Relaxed point defects in Ga8SbAs7 (Pmn21)

Each is one defect in a periodic cell, named by the atoms that it adds and removes. Nearby atoms may have rearranged, and its site needn't be the most stable one. Unless it was free, the lattice is the bulk crystal's, which may come from another functional.

One interstitial As atom (As57Ga64Sb8, charge -1), loosely relaxed in r2SCAN:
129
Lattice="-8.0684 0 6.6514 8.0684 0 6.6514 0 27.9753 0" pbc="T T T"
Ga -0.049 7.711 0.086
Ga -0.007 14.556 0.106
Ga 0.016 21.405 0.132
Sb 0.229 0.659 2.541
As -2.035 4.262 2.517
As 1.861 4.373 2.538
As -0.06 7.75 2.561
As -2.057 11.123 2.567
As 1.991 11.128 2.57
As -0.012 14.537 2.586
As -2.028 17.941 2.593
As 2.022 17.948 2.598
As -0.008 21.322 2.606
As -1.964 24.843 2.606
As 1.951 24.694 2.663
Ga -1.843 27.225 3.265
Ga -2.042 6.551 3.403
Ga 1.941 6.631 3.406
Ga -4.064 9.969 3.413
Ga -0.041 10.024 3.415
Ga 4.001 9.989 3.413
Ga -2.033 13.406 3.424
Ga 2.006 13.415 3.427
Ga -4.022 16.796 3.442
Ga -0.002 16.834 3.434
Ga 4.041 16.833 3.439
Ga 2.034 20.243 3.45
Ga 2.13 27.051 3.409
Ga -0.057 3.118 3.45
Ga 3.836 3.37 3.482
Ga -2.021 20.228 3.453
Ga -0.033 23.594 3.478
Ga -3.986 23.746 3.488
Ga 4.057 23.664 3.453
As -4.107 3.263 5.73
Sb -2.078 27.297 5.845
As -0.082 3.082 5.907
As 3.956 3.138 5.904
As -6.112 6.58 5.883
As -2.044 6.564 5.884
As 1.97 6.56 5.881
As 6.017 6.564 5.884
As -4.058 9.993 5.891
As -0.025 10.009 5.891
As 4.007 9.985 5.894
As -6.058 13.427 5.907
As -2.024 13.424 5.904
As 2.01 13.429 5.906
As 6.044 13.424 5.902
As -4.026 16.845 5.919
As 4.043 16.849 5.915
As 0.007 16.853 5.916
As -6.029 20.27 5.932
As -2.002 20.273 5.932
As 2.038 20.272 5.928
As 6.066 20.278 5.93
As 0.01 23.691 5.943
As 4.062 23.7 5.93
Sb -6.034 27.313 5.889
Sb 1.975 27.301 5.948
Sb 6.022 27.295 5.928
As -4.012 23.722 5.968
Ga -4.079 0.948 6.463
Ga -0.087 0.734 6.649
Ga 3.996 0.78 6.603
Ga 6.018 4.241 6.705
Ga -6.126 4.267 6.706
Ga 1.923 4.251 6.73
Ga -4.07 7.687 6.725
Ga -0.037 7.706 6.728
Ga 3.994 7.677 6.739
Ga -6.072 11.127 6.743
Ga -2.041 11.125 6.746
Ga 1.997 11.128 6.741
Ga 6.023 11.125 6.74
Ga -2.088 4.257 6.753
Ga -4.037 14.552 6.757
Ga -0.006 14.557 6.758
Ga 4.032 14.554 6.751
Ga -6.039 17.979 6.773
Ga -2.01 17.981 6.771
Ga 2.031 17.979 6.768
Ga 6.06 17.982 6.765
Ga -4.016 21.412 6.782
Ga 0.024 21.402 6.785
Ga 4.052 21.411 6.789
Ga 2.043 24.801 6.806
Ga 6.079 24.804 6.808
Ga -6.025 24.844 6.871
Ga -1.987 24.835 6.851
Sb -3.24 1.472 8.829
As -3.955 26.995 8.81
Sb -0.06 0.545 9.231
Sb 4.131 0.662 9.194
As 1.901 4.261 9.173
As -2.069 4.367 9.237
As -4.076 7.707 9.208
As -0.018 7.742 9.206
As 3.991 7.668 9.218
As -2.043 11.12 9.225
As 2.004 11.127 9.219
As -4.044 14.541 9.236
As -0.008 14.539 9.238
As 4.028 14.523 9.23
As 2.053 17.924 9.246
As -2.01 17.959 9.249
As 0.088 21.283 9.257
As -4.019 21.362 9.259
As 4.067 21.419 9.275
As -1.837 24.538 9.292
As 2.074 24.834 9.261
Ga 2.08 27.21 9.937
Ga 3.972 3.203 9.958
Ga -0.096 3.086 10.063
Ga 1.957 6.549 10.055
Ga -2.025 6.64 10.061
Ga -0.011 10.016 10.066
Ga -2.031 13.411 10.074
Ga 2.011 13.41 10.079
Ga 0.009 16.838 10.086
Ga 2.091 20.204 10.107
Ga -1.99 20.259 10.102
Ga 0.172 23.542 10.139
Ga -1.924 26.829 10.062
As -0.053 3.083 12.517
As -0.026 10.009 12.543
As 0.009 16.852 12.566
As 0.052 23.698 12.6
Ga 0 0.742 13.264

One interstitial As atom (As57Ga64Sb8, charge -3), relaxed in r2SCAN:
129
Lattice="-8.0684 0 6.6514 8.0684 0 6.6514 0 27.9753 0" pbc="T T T"
Ga 0.001 7.709 0.091
Ga -0.003 14.556 0.095
Ga -0.001 21.416 0.121
Sb 0.125 0.596 2.482
As 1.94 4.406 2.55
As -1.968 4.248 2.596
As -0.044 7.776 2.57
As -2.04 11.134 2.569
As 2.022 11.129 2.571
As -0.005 14.533 2.577
As -2.042 17.926 2.576
As 2.015 17.956 2.578
As -0.054 21.295 2.59
As -2.016 24.839 2.56
As 1.849 24.671 2.69
Ga -1.978 27.222 3.233
Ga 2.242 27.172 3.167
Ga -4.034 3.137 3.429
Ga 0.054 3.07 3.434
Ga -2 6.544 3.431
Ga 1.946 6.646 3.413
Ga -4.034 9.954 3.418
Ga -0.021 10.04 3.417
Ga 4.034 9.984 3.419
Ga -2.03 13.412 3.419
Ga 2.021 13.416 3.416
Ga -4.035 16.799 3.428
Ga -0.003 16.839 3.417
Ga 4.034 16.842 3.421
Ga -2.057 20.217 3.434
Ga 2.021 20.268 3.418
Ga 4.033 23.737 3.389
Ga -4.036 23.752 3.429
Ga 4.036 3.665 3.541
Ga -0.108 23.566 3.491
Sb -6.007 27.333 5.833
Sb -2.063 27.333 5.833
Sb 2.048 27.282 5.773
Sb 6.018 27.281 5.775
As -4.034 3.08 5.885
As 0.011 3.089 5.889
As 4.035 3.242 5.948
As -6.064 6.552 5.907
As -2.004 6.554 5.907
As 1.997 6.563 5.899
As 6.072 6.563 5.899
As -4.034 9.979 5.9
As -0.001 10.016 5.896
As 4.034 9.977 5.902
As -6.049 13.424 5.899
As -2.02 13.424 5.9
As 2.02 13.424 5.897
As 6.047 13.424 5.897
As -4.035 16.843 5.906
As 0.001 16.844 5.9
As 4.034 16.849 5.9
As -6.053 20.261 5.912
As -2.017 20.261 5.912
As 2.012 20.275 5.903
As 6.055 20.275 5.903
As -4.035 23.691 5.907
As -0.073 23.692 5.948
As 4.033 23.701 5.89
Ga 0.007 0.714 6.543
Ga 4.033 0.811 6.498
Ga -6.031 4.22 6.724
Ga -2.037 4.221 6.723
Ga -4.035 7.666 6.748
Ga 0 7.708 6.742
Ga 4.034 7.66 6.741
Ga -6.045 11.127 6.743
Ga -2.022 11.126 6.742
Ga 2.025 11.127 6.741
Ga 6.044 11.127 6.741
Ga -4.034 14.559 6.746
Ga 0.002 14.556 6.746
Ga 4.034 14.561 6.741
Ga 2.017 17.991 6.747
Ga 6.049 17.99 6.747
Ga -4.035 21.408 6.746
Ga 1.995 24.808 6.747
Ga 6.073 24.805 6.746
Ga 1.98 4.257 6.795
Ga 6.089 4.258 6.796
Ga -6.056 17.983 6.752
Ga -2.014 17.983 6.752
Ga 0 21.415 6.773
Ga 4.034 21.418 6.751
Ga -4.034 0.742 6.908
Ga -5.987 24.861 6.898
Ga -2.08 24.861 6.897
As -4.04 26.484 8.305
Sb -0.134 0.598 9.134
Sb 4.031 0.668 9.11
As 1.968 4.248 9.247
As -1.939 4.407 9.2
As -4.035 7.701 9.233
As 4.034 7.659 9.227
As 0.044 7.776 9.221
As -2.021 11.128 9.222
As 2.041 11.134 9.22
As -4.034 14.545 9.226
As 0.004 14.533 9.228
As 4.033 14.528 9.222
As 2.041 17.927 9.227
As -2.016 17.955 9.229
As 0.05 21.296 9.241
As -4.035 21.387 9.227
As 4.032 21.406 9.235
As 2.012 24.841 9.213
As -1.855 24.679 9.342
Sb -4.041 1.301 9.451
Ga -2.256 27.182 9.822
Ga 1.969 27.225 9.885
Ga -0.054 3.071 10.085
Ga 2 6.544 10.083
Ga -1.947 6.647 10.065
Ga 0.022 10.04 10.068
Ga -2.021 13.415 10.068
Ga 2.029 13.412 10.071
Ga 0.002 16.839 10.068
Ga 2.052 20.217 10.085
Ga -2.024 20.267 10.07
Ga 0.102 23.568 10.141
As -0.011 3.089 12.54
As 0.002 10.016 12.547
As -0.002 16.844 12.552
As 0.073 23.693 12.598
Ga -0.009 0.714 13.194

One interstitial As atom (As57Ga64Sb8, charge +2, atomic moments summing to 0.6 μB), loosely relaxed in r2SCAN:
129
Lattice="-8.0684 0 6.6514 8.0684 0 6.6514 0 27.9753 0" pbc="T T T"
Ga -0.064 0.822 0.085
Ga -0.004 7.721 0.127
Ga -0.003 14.534 0.115
Ga -0.013 21.349 0.086
As -1.997 4.277 2.615
As 1.998 4.287 2.632
As -0.007 7.714 2.601
As -2.023 11.121 2.596
As 2.022 11.118 2.595
As 0 14.538 2.589
As -2.014 17.967 2.574
As 2.017 17.97 2.571
As 0.004 21.408 2.559
As -2.029 24.837 2.576
As 2.024 24.869 2.555
Sb -0.033 0.657 2.656
Ga -2.082 27.163 3.272
Ga 2.02 27.226 3.303
Ga -4.034 3.207 3.44
Ga -4.034 9.992 3.449
Ga -0.002 10.014 3.447
Ga 4.034 9.992 3.45
Ga -2.022 13.42 3.438
Ga 2.021 13.417 3.438
Ga -4.035 16.843 3.43
Ga 0.003 16.836 3.421
Ga 4.034 16.84 3.428
Ga -2.014 20.257 3.411
Ga 2.018 20.259 3.413
Ga -4.035 23.649 3.376
Ga -0.009 23.698 3.399
Ga 4.033 23.697 3.418
Ga -0.003 3.161 3.51
Ga 4.035 3.284 3.538
Ga -2.01 6.589 3.459
Ga 2.001 6.606 3.461
As -4.036 23.594 5.839
As -4.034 3.306 5.884
As -6.061 6.581 5.937
As -2.009 6.58 5.937
As 2.013 6.565 5.936
As 6.057 6.565 5.936
As -4.034 9.995 5.924
As 0.003 10.005 5.923
As 4.034 9.987 5.925
As -6.051 13.42 5.915
As -2.018 13.42 5.914
As 2.02 13.418 5.914
As 6.047 13.418 5.914
As -4.035 16.842 5.904
As 0.006 16.828 5.897
As 4.033 16.837 5.903
As -6.066 20.243 5.887
As -2.003 20.242 5.887
As 2.024 20.249 5.887
As 6.041 20.249 5.887
As 0.078 23.664 5.872
As 4.034 23.707 5.898
Sb -6.089 27.34 5.889
Sb -1.979 27.342 5.888
Sb 2.015 27.311 5.892
Sb 6.052 27.311 5.891
As -0.002 3.127 5.957
As 4.034 3.139 5.973
Ga 4.034 0.792 6.634
Ga -4.035 1.038 6.631
Ga 0.064 0.822 6.736
Ga -6.063 17.939 6.748
Ga -2.007 17.939 6.748
Ga -4.034 21.304 6.746
Ga 0.011 21.35 6.737
Ga 4.033 21.379 6.727
Ga -1.964 24.648 6.723
Ga -6.106 24.65 6.724
Ga -6.086 4.31 6.818
Ga -1.982 4.309 6.819
Ga 2.009 4.281 6.803
Ga 6.06 4.28 6.803
Ga -4.035 7.708 6.782
Ga 0.003 7.72 6.779
Ga 4.035 7.699 6.779
Ga -6.05 11.128 6.771
Ga -2.019 11.128 6.771
Ga 2.022 11.128 6.771
Ga 6.045 11.127 6.771
Ga -4.034 14.545 6.76
Ga 0.002 14.534 6.766
Ga 4.034 14.544 6.76
Ga 2.017 17.947 6.751
Ga 6.049 17.947 6.751
Ga 2.041 24.834 6.779
Ga 6.028 24.834 6.779
As -4.032 26.417 7.437
Sb 4.035 0.705 9.222
As -2.022 11.118 9.246
As 2.024 11.121 9.247
As -4.035 14.546 9.236
As -0.001 14.538 9.241
As 4.034 14.55 9.237
As -2.018 17.969 9.222
As 2.013 17.968 9.225
As -4.036 21.403 9.22
As -0.007 21.407 9.21
As 4.033 21.372 9.198
As 2.028 24.837 9.228
As -2.024 24.869 9.206
Sb 0.033 0.655 9.306
Sb -4.034 0.777 9.276
As -1.997 4.287 9.283
As 1.997 4.278 9.266
As -4.034 7.687 9.257
As 0.008 7.714 9.253
As 4.035 7.686 9.257
Ga 2.083 27.163 9.925
Ga -2.02 27.226 9.953
Ga -2 6.606 10.111
Ga 2.01 6.589 10.111
Ga 0.002 10.015 10.098
Ga -2.022 13.417 10.089
Ga 2.022 13.42 10.09
Ga -0.003 16.836 10.073
Ga -2.021 20.259 10.064
Ga 2.012 20.258 10.063
Ga 0.008 23.697 10.051
Ga 0.004 3.159 10.162
As -0.008 16.828 12.55
As -0.078 23.663 12.523
As 0.003 3.126 12.609
As -0.004 10.007 12.575

One interstitial As atom (As57Ga64Sb8, charge -2, atomic moments summing to 0.6 μB), loosely relaxed in r2SCAN:
129
Lattice="-8.0684 0 6.6514 8.0684 0 6.6514 0 27.9753 0" pbc="T T T"
Ga 0 7.709 0.09
Ga -0.001 14.557 0.095
Ga -0.005 21.403 0.115
Sb 0.103 0.596 2.49
As 1.932 4.403 2.549
As -1.98 4.24 2.586
As -0.045 7.769 2.568
As -2.038 11.133 2.569
As 2.019 11.126 2.573
As -0.004 14.536 2.577
As -2.041 17.928 2.576
As 2.017 17.956 2.579
As -0.052 21.296 2.585
As -2.017 24.841 2.569
As 1.865 24.675 2.679
Ga 2.195 27.166 3.2
Ga -1.989 27.218 3.257
Ga -4.034 3.131 3.423
Ga 0.044 3.072 3.432
Ga -2.006 6.543 3.422
Ga 1.948 6.651 3.417
Ga -4.034 9.963 3.421
Ga -0.022 10.037 3.418
Ga 4.034 9.986 3.418
Ga -2.028 13.413 3.42
Ga 2.02 13.415 3.418
Ga -4.035 16.8 3.427
Ga -0.003 16.839 3.419
Ga 4.034 16.84 3.423
Ga -2.056 20.215 3.435
Ga 2.019 20.263 3.424
Ga -4.035 23.75 3.444
Ga 4.034 23.697 3.415
Ga 4.036 3.649 3.485
Ga -0.105 23.563 3.471
Sb 2.049 27.283 5.795
Sb 6.017 27.283 5.796
As -4.034 3.135 5.879
As 0.014 3.089 5.886
As 4.034 3.221 5.901
As -6.064 6.556 5.9
As -2.005 6.557 5.899
As 2.001 6.565 5.899
As 6.067 6.565 5.899
As -4.034 9.98 5.901
As -0.002 10.012 5.895
As 4.034 9.982 5.899
As -6.049 13.423 5.9
As -2.019 13.423 5.9
As 2.018 13.424 5.898
As 6.049 13.424 5.898
As -4.035 16.842 5.905
As -0.002 16.849 5.902
As 4.033 16.847 5.9
As -6.05 20.267 5.912
As -2.019 20.267 5.912
As 2.019 20.273 5.906
As 6.048 20.272 5.905
As -4.035 23.719 5.924
As -0.046 23.682 5.931
As 4.033 23.697 5.905
Sb -6.011 27.334 5.857
Sb -2.06 27.336 5.859
Ga 0.011 0.721 6.55
Ga 4.033 0.81 6.509
Ga -6.056 4.236 6.728
Ga -2.012 4.237 6.728
Ga -4.034 7.67 6.748
Ga 0 7.709 6.741
Ga 4.034 7.672 6.743
Ga -6.048 11.125 6.745
Ga -2.021 11.125 6.745
Ga 2.022 11.127 6.741
Ga 6.046 11.126 6.741
Ga -4.034 14.556 6.748
Ga 0 14.557 6.747
Ga 4.034 14.558 6.743
Ga 2.018 17.986 6.748
Ga 6.048 17.985 6.748
Ga -4.035 21.419 6.746
Ga -4.036 0.832 6.815
Ga 1.994 4.254 6.773
Ga 6.074 4.255 6.773
Ga -6.05 17.983 6.754
Ga -2.02 17.983 6.754
Ga 0.004 21.403 6.767
Ga 4.034 21.413 6.763
Ga 2 24.808 6.754
Ga 6.067 24.807 6.753
Ga -6.037 24.845 6.874
Ga -2.034 24.847 6.874
As -4.04 26.511 8.371
Sb -0.111 0.597 9.142
Sb 4.031 0.664 9.123
As 1.981 4.24 9.237
As -1.93 4.405 9.2
As -4.035 7.698 9.233
As 4.034 7.665 9.226
As 0.045 7.769 9.219
As -2.02 11.125 9.224
As 2.038 11.133 9.221
As -4.035 14.544 9.226
As 0.003 14.535 9.228
As 4.034 14.528 9.222
As 2.04 17.929 9.227
As -2.017 17.956 9.231
As 0.049 21.296 9.237
As -4.035 21.381 9.226
As 4.034 21.411 9.247
As 2.014 24.841 9.22
As -1.868 24.684 9.331
Sb -4.043 1.251 9.415
Ga -2.208 27.178 9.853
Ga 1.981 27.218 9.907
Ga -0.043 3.073 10.084
Ga 2.006 6.543 10.074
Ga -1.948 6.652 10.068
Ga 0.022 10.037 10.069
Ga -2.02 13.415 10.069
Ga 2.028 13.413 10.072
Ga 0.003 16.839 10.071
Ga 2.054 20.216 10.086
Ga -2.021 20.263 10.075
Ga 0.099 23.564 10.12
As -0.014 3.088 12.537
As 0.002 10.012 12.547
As 0 16.849 12.553
As 0.043 23.681 12.58
Ga -0.013 0.72 13.202

One interstitial Sb atom (As56Ga64Sb9, charge +1), loosely relaxed in r2SCAN:
129
Lattice="-8.0684 0 6.6514 8.0684 0 6.6514 0 27.9753 0" pbc="T T T"
Ga -0.032 7.76 0.119
Ga -0.004 14.567 0.124
Ga 0.007 21.409 0.121
As -1.977 24.804 2.526
As 2.056 24.842 2.542
As -2.024 4.314 2.58
As 2.023 4.326 2.567
As -0.009 7.739 2.595
As -2.024 11.15 2.599
As 2.013 11.147 2.595
As 0.002 14.56 2.598
As -2.006 17.975 2.592
As 2.024 17.981 2.592
As 0.023 21.42 2.598
Sb 0.11 0.705 2.71
Ga -1.98 27.15 3.159
Ga 2.189 27.151 3.271
Ga 4.025 3.197 3.428
Ga -2.034 6.63 3.428
Ga 2.012 6.623 3.439
Ga -4.043 10.034 3.449
Ga -0.006 10.038 3.447
Ga 4.032 10.031 3.447
Ga 2.018 13.439 3.45
Ga -4.029 16.857 3.45
Ga 0.008 16.853 3.445
Ga 4.039 16.855 3.448
Ga -1.992 20.265 3.441
Ga 2.037 20.274 3.441
Ga 0.047 23.723 3.431
Ga 4.067 23.705 3.405
Ga -4.03 3.23 3.475
Ga 0.009 3.262 3.454
Ga -2.017 13.443 3.451
Ga -3.974 23.678 3.467
Ga -0.396 27.326 5.453
Sb -2.989 26.785 5.598
As 3.997 3.195 5.887
As -4.069 3.289 5.91
As 0.026 3.557 5.873
As -6.097 6.631 5.919
As 6.035 6.598 5.924
As -2.072 6.74 5.901
As 2.019 6.672 5.918
As -4.068 10.061 5.923
As -0.005 10.061 5.922
As 4.035 10.05 5.92
As -2.02 13.449 5.925
As -6.059 13.461 5.921
As 2.018 13.453 5.924
As 6.051 13.453 5.924
As -4.029 16.863 5.925
As 0.01 16.855 5.92
As 4.044 16.861 5.924
As -6.081 20.241 5.909
As -2.005 20.263 5.914
As 2.032 20.263 5.916
As 6.086 20.254 5.918
As -4.035 23.572 5.941
As 4.097 23.607 5.878
As 0.048 23.674 5.913
Sb 2.132 27.086 5.861
Sb -6.194 27.349 5.896
Sb 5.886 27.332 5.899
Ga -4.096 0.961 6.625
Ga 7.902 0.779 6.722
Ga 3.873 0.899 6.655
Ga -6.031 24.81 6.739
Ga 6.059 24.793 6.731
Sb -1.086 1.423 6.822
Ga -6.114 4.338 6.754
Ga 6.031 4.297 6.76
Ga 2.09 4.419 6.824
Ga -2.065 4.498 6.774
Ga -4.094 7.787 6.778
Ga -0.012 7.779 6.769
Ga 4.037 7.771 6.763
Ga -6.074 11.18 6.772
Ga -2.035 11.16 6.773
Ga 2.017 11.167 6.774
Ga 6.041 11.17 6.776
Ga -4.036 14.569 6.773
Ga -0.001 14.566 6.772
Ga 4.035 14.569 6.774
Ga -6.062 17.957 6.769
Ga -2.002 17.974 6.766
Ga 2.024 17.973 6.768
Ga 6.07 17.967 6.769
Ga -4.063 21.292 6.772
Ga 4.071 21.337 6.764
Ga 0.014 21.372 6.762
Ga -1.996 24.655 6.836
Ga 2.124 24.655 6.811
Sb -3.968 0.711 9.191
Sb 0.135 0.67 9.209
Sb 4.085 0.733 9.22
As -2.007 4.3 9.245
As -0.012 7.734 9.243
As 4.015 7.737 9.238
As -2.024 11.15 9.247
As 2.01 11.149 9.248
As -4.034 14.563 9.249
As 0 14.562 9.245
As -2.011 17.979 9.242
As 2.023 17.98 9.243
As -4.01 21.396 9.241
As 0.014 21.415 9.237
As 4.062 21.392 9.242
As 2.01 4.309 9.274
As -4.037 7.73 9.25
As 4.035 14.564 9.25
As 2.084 24.806 9.253
As -1.975 24.891 9.259
Ga 2.144 27.137 9.948
Ga -1.93 27.261 9.946
Ga -0.002 3.149 10.131
Ga -2.016 6.603 10.1
Ga 2 6.623 10.099
Ga -0.009 10.033 10.096
Ga -2.016 13.443 10.099
Ga 2.014 13.443 10.098
Ga 0.004 16.854 10.092
Ga -1.995 20.268 10.094
Ga 2.031 20.273 10.084
Ga 0.028 23.71 10.082
As 0.022 23.705 12.539
As -0.041 3.112 12.601
As -0.018 10.046 12.573
As 0.001 16.843 12.567

One interstitial Sb atom (As56Ga64Sb9, charge +3), relaxed in r2SCAN:
129
Lattice="-8.0684 0 6.6514 8.0684 0 6.6514 0 27.9753 0" pbc="T T T"
Ga -0.007 7.72 0.103
Ga 0.002 14.546 0.109
Ga -0.021 21.298 0.086
Sb -0.024 0.689 2.591
As -2.012 4.285 2.571
As 1.982 4.298 2.574
As -0.007 7.71 2.575
As -2.019 11.122 2.579
As 2.019 11.121 2.579
As 0 14.543 2.583
As -2.021 17.963 2.574
As 2.02 17.962 2.572
As 0.003 21.375 2.555
As -2.025 24.848 2.561
As 1.994 24.849 2.558
Ga -2.056 27.185 3.214
Ga 1.965 27.226 3.326
Ga -4.034 3.205 3.41
Ga -2.021 6.602 3.421
Ga 2.01 6.622 3.435
Ga -4.034 10.008 3.434
Ga 0 10.014 3.428
Ga 4.035 10.007 3.434
Ga -2.018 13.418 3.432
Ga 2.019 13.417 3.431
Ga -4.034 16.832 3.433
Ga 0 16.835 3.423
Ga 4.034 16.829 3.43
Ga -2.028 20.249 3.412
Ga 2.022 20.24 3.422
Ga -4.035 23.693 3.395
Ga -0.049 23.652 3.384
Ga 4.034 23.669 3.427
Ga -0.018 3.185 3.47
Ga 4.035 3.378 3.475
As 0.13 23.604 5.845
Sb -6.147 27.349 5.821
Sb -1.922 27.347 5.823
As -0.002 3.149 5.911
As 4.035 3.124 5.901
As -4.034 3.284 5.861
As -6.058 6.595 5.897
As -2.009 6.595 5.897
As 2.018 6.568 5.906
As 6.05 6.568 5.906
As -4.034 10.004 5.907
As 0.002 10.002 5.902
As 4.034 10.002 5.906
As -6.054 13.422 5.906
As -2.015 13.422 5.906
As 2.009 13.42 5.906
As 6.058 13.419 5.905
As -4.035 16.834 5.904
As 0.001 16.846 5.897
As 4.033 16.812 5.903
As 2.043 20.23 5.894
As 6.024 20.23 5.894
As -6.048 20.26 5.886
As -2.023 20.26 5.886
As -4.035 23.699 5.882
As 4.033 23.708 5.895
Sb 2.014 27.309 5.897
Sb 6.054 27.308 5.896
Ga -4.034 0.989 6.501
Ga 4.034 0.788 6.593
Ga 0.061 0.851 6.672
Ga 8.006 0.851 6.672
Ga -4.034 7.718 6.75
Ga 4.034 7.713 6.747
Ga 0.019 21.297 6.737
Ga 4.034 21.385 6.743
Ga -6.242 24.676 6.691
Ga -1.829 24.672 6.692
Ga -6.083 4.33 6.761
Ga -1.985 4.329 6.761
Ga 2.018 4.285 6.753
Ga 6.051 4.285 6.753
Ga 0.007 7.72 6.755
Ga -6.054 11.129 6.756
Ga -2.014 11.128 6.756
Ga 2.014 11.128 6.756
Ga 6.055 11.128 6.756
Ga -4.034 14.533 6.756
Ga -0.004 14.546 6.761
Ga 4.034 14.518 6.754
Ga -6.047 17.944 6.752
Ga -2.022 17.944 6.753
Ga 2.029 17.927 6.754
Ga 6.038 17.927 6.754
Ga -4.035 21.354 6.761
Ga 2.048 24.828 6.767
Ga 6.018 24.828 6.767
Sb -4.035 26.333 7.62
Sb -4.035 0.749 9.248
Sb 0.024 0.689 9.242
Sb 4.034 0.703 9.186
As -1.98 4.298 9.226
As 2.013 4.285 9.222
As -4.033 7.7 9.225
As 0.009 7.71 9.227
As 4.035 7.707 9.222
As -2.018 11.121 9.23
As 2.02 11.123 9.231
As -4.034 14.541 9.23
As 0 14.543 9.234
As 4.035 14.543 9.23
As -2.02 17.962 9.224
As 2.02 17.963 9.226
As -4.035 21.393 9.228
As -0.004 21.375 9.206
As 4.034 21.404 9.22
As -1.995 24.848 9.21
As 2.024 24.848 9.212
Ga 2.056 27.185 9.865
Ga 0.048 23.653 10.035
Ga -1.966 27.227 9.976
Ga 0.019 3.185 10.122
Ga -2.008 6.622 10.086
Ga 2.023 6.602 10.072
Ga 0.001 10.015 10.08
Ga -2.018 13.417 10.083
Ga 2.019 13.419 10.083
Ga 0 16.835 10.074
Ga -2.023 20.24 10.073
Ga 2.027 20.249 10.063
As -0.002 16.846 12.549
As -0.132 23.605 12.496
As 0.002 3.149 12.562
As -0.002 10.002 12.554

One interstitial Sb atom (As56Ga64Sb9, charge -1), loosely relaxed in r2SCAN:
129
Lattice="-8.0684 0 6.6514 8.0684 0 6.6514 0 27.9753 0" pbc="T T T"
Ga -0.05 7.715 0.091
Ga -0.009 14.555 0.106
Ga 0.019 21.388 0.128
Sb 0.206 0.679 2.539
As -2.038 4.268 2.515
As 1.861 4.381 2.543
As -0.062 7.754 2.565
As -2.059 11.125 2.573
As 1.982 11.13 2.575
As -0.015 14.538 2.585
As -2.033 17.926 2.588
As 2.026 17.944 2.593
As -0.014 21.294 2.599
As -1.961 24.841 2.6
As 1.924 24.667 2.669
Ga -1.856 27.234 3.238
Ga -2.045 6.555 3.406
Ga 1.94 6.639 3.412
Ga -4.069 9.977 3.418
Ga -0.047 10.026 3.423
Ga 3.992 9.994 3.417
Ga -2.033 13.406 3.426
Ga 1.999 13.415 3.43
Ga -4.024 16.782 3.442
Ga -0.001 16.835 3.432
Ga 4.04 16.827 3.437
Ga -2.027 20.208 3.445
Ga 2.042 20.24 3.443
Ga 4.071 23.666 3.445
Ga -0.062 3.131 3.456
Ga 3.857 3.407 3.47
Ga -0.053 23.559 3.477
Ga -3.979 23.74 3.489
Ga 2 27.019 3.483
As -4.111 3.268 5.733
Sb -2.052 27.298 5.821
As -0.083 3.096 5.911
As 3.956 3.14 5.893
As -6.114 6.586 5.887
As -2.049 6.567 5.888
As 1.965 6.571 5.886
As 6.01 6.576 5.898
As -4.062 9.998 5.895
As -0.03 10.014 5.898
As 4.003 9.991 5.898
As -6.061 13.426 5.91
As -2.027 13.422 5.905
As 2.006 13.428 5.908
As 6.042 13.425 5.903
As -4.026 16.838 5.917
As 4.043 16.842 5.912
As 0.007 16.851 5.914
As -6.022 20.264 5.929
As -2.004 20.264 5.923
As 2.049 20.264 5.922
As 6.066 20.269 5.926
As 0.012 23.664 5.938
As 4.063 23.7 5.921
Sb -6.045 27.312 5.859
Sb 6.033 27.284 5.941
As -4.005 23.723 5.969
Sb 1.959 27.288 6.002
Ga -4.07 0.942 6.434
Ga 3.999 0.778 6.581
Ga -0.096 0.756 6.665
Ga 6.014 4.247 6.703
Ga -6.127 4.276 6.713
Ga 1.928 4.261 6.724
Ga -4.072 7.693 6.73
Ga -0.045 7.712 6.734
Ga -6.077 11.127 6.748
Ga 1.993 11.13 6.745
Ga 6.019 11.128 6.746
Ga -2.091 4.259 6.772
Ga 3.987 7.688 6.75
Ga -2.047 11.127 6.754
Ga -4.04 14.548 6.76
Ga -0.01 14.556 6.759
Ga 4.029 14.55 6.753
Ga -6.036 17.974 6.769
Ga -2.011 17.975 6.768
Ga 2.034 17.972 6.764
Ga 6.059 17.975 6.761
Ga -4.011 21.411 6.776
Ga 0.028 21.376 6.777
Ga 4.057 21.41 6.783
Ga -1.972 24.832 6.849
Ga 2.04 24.774 6.811
Ga 6.087 24.786 6.8
Ga -6.03 24.845 6.865
Sb -3.168 1.564 8.791
Sb -3.988 26.95 8.756
Sb -0.027 0.579 9.242
Sb 4.121 0.667 9.18
As 1.907 4.275 9.167
As -2.051 4.424 9.249
As -4.079 7.714 9.213
As 3.989 7.677 9.227
As -0.009 7.764 9.211
As -2.051 11.124 9.231
As 2.002 11.135 9.222
As -4.05 14.537 9.237
As -0.013 14.539 9.238
As 4.025 14.514 9.231
As 2.057 17.914 9.242
As -2.013 17.952 9.245
As 0.092 21.25 9.246
As -4.011 21.361 9.251
As 4.07 21.413 9.27
As -1.799 24.532 9.298
As 2.075 24.812 9.263
Ga 2.085 27.193 9.909
Ga 3.969 3.211 9.96
Ga -0.09 3.124 10.069
Ga 1.957 6.557 10.06
Ga -2.016 6.685 10.08
Ga -0.012 10.033 10.07
Ga -2.035 13.413 10.076
Ga 2.004 13.414 10.083
Ga 0.009 16.837 10.084
Ga -1.991 20.249 10.1
Ga 2.099 20.192 10.105
Ga 0.186 23.497 10.14
Ga -1.819 26.834 10.089
As -0.052 3.092 12.521
As -0.031 10.013 12.547
As 0.01 16.85 12.564
As 0.057 23.677 12.596
Ga 0.005 0.748 13.26
